Relaxed structures: In3Se4

In In3Se4, one In atom in 12 (6-fold site) was replaced by As or Pt. All runs used one cell of 28 atoms, in which the atoms and the lattice relaxed.

Pt substituting for In (6-fold site) in In3Se4 (R-3m), 1 in 12, relaxed in r2SCAN+rVV10:
{"group": "C2/m", "cell": {"a": 13.748, "b": 8.02, "c": 13.675, "beta": 110.38}, "sites": [["In", "2d", 0, 0.5, 0.5], ["In", "4f", 0.25, 0.25, 0.5], ["In", "4i", 0.0701, 0, 0.2269], ["In", "4i", 0.0826, 0.5, 0.1942], ["In", "8j", 0.1737, 0.2475, 0.7704], ["Pt", "2c", 0, 0, 0.5], ["Se", "4i", 0.1169, 0.5, 0.8665], ["Se", "4i", 0.1325, 0, 0.8784], ["Se", "4i", 0.211, 0.5, 0.6278], ["Se", "4i", 0.2406, 0, 0.6414], ["Se", "8j", 0.0329, 0.2161, 0.3875], ["Se", "8j", 0.1244, 0.2301, 0.1128]]}

Pt substituting for In (6-fold site) in In3Se4 (R-3m), 1 in 12, relaxed in rVV10:
{"group": "C2/m", "cell": {"a": 14.085, "b": 8.213, "c": 13.753, "beta": 110.99}, "sites": [["In", "2b", 0, 0.5, 0], ["In", "4e", 0.25, 0.25, 0], ["In", "4i", 0.0681, 0, 0.7207], ["In", "4i", 0.0815, 0.5, 0.6913], ["In", "8j", 0.1756, 0.2487, 0.2773], ["Pt", "2a", 0, 0, 0], ["Se", "4i", 0.1191, 0.5, 0.3753], ["Se", "4i", 0.1356, 0, 0.3867], ["Se", "4i", 0.2122, 0.5, 0.1309], ["Se", "4i", 0.2395, 0, 0.143], ["Se", "8j", 0.0315, 0.215, 0.8854], ["Se", "8j", 0.1212, 0.2316, 0.6053]]}
